Relaxed structures from a DFT study of a free-standing (0001) film of 8 cation layers cut from α (corundum, R-3c) Al2O3; indexed on a 4.8 × 4.8 × 13.0 Å cell, at +2% biaxial strain, bare

They can include metastable forms, forms that only their symmetry keeps from distorting, and reference structures, such as a clean host or a free molecule. Many lattices were held, and may come from another functional. Learned potentials proposed many of the starting structures, and made any amorphous part.

A bulk crystal (Al2O3), relaxed in r2SCAN+rVV10 with the lattice of the film's plane held:
{"group": "R-3c", "cell": {"a": 4.845, "c": 12.84}, "sites": [["Al", "12c", 0, 0, 0.1471], ["O", "18e", 0, 0.3052, 0.75]]}

A film (16 Al and 24 O atoms), relaxed in r2SCAN+rVV10:
40
Lattice="4.8446 0 0 2.4223 4.1956 0 0 0 29.1" pbc="T T F"
Al 7.242 4.181 6.976
O 1.674 0.026 7.065
O 3.935 1.436 7.065
O 1.583 2.69 7.065
Al 4.82 2.783 7.901
Al 2.398 1.384 8.176
O 5.564 1.477 9.18
O 3.317 2.791 9.18
O 5.579 4.081 9.18
Al 7.242 4.181 10.056
Al 4.82 2.783 10.504
O 4.085 1.271 11.342
O 6.496 2.903 11.342
O 3.878 4.175 11.342
Al 2.397 1.384 12.149
Al 7.242 4.181 12.673
O 3.136 0.105 13.481
O 0.92 1.384 13.481
O 3.136 2.664 13.481
Al 4.82 2.783 14.301
Al 2.397 1.384 14.799
O 4.081 1.503 15.619
O 6.297 2.783 15.619
O 4.081 4.062 15.619
Al 7.242 4.181 16.426
Al 4.82 2.783 16.95
O 5.565 1.264 17.758
O 3.132 2.896 17.758
O 5.762 4.188 17.758
Al 2.397 1.384 18.596
Al 7.242 4.181 19.044
O 1.639 0.087 19.919
O 3.9 1.376 19.919
O 1.653 2.69 19.919
Al 4.82 2.783 20.924
Al 2.397 1.384 21.198
O 5.634 1.477 22.035
O 3.282 2.731 22.035
O 5.543 4.141 22.035
Al 7.242 4.182 22.124
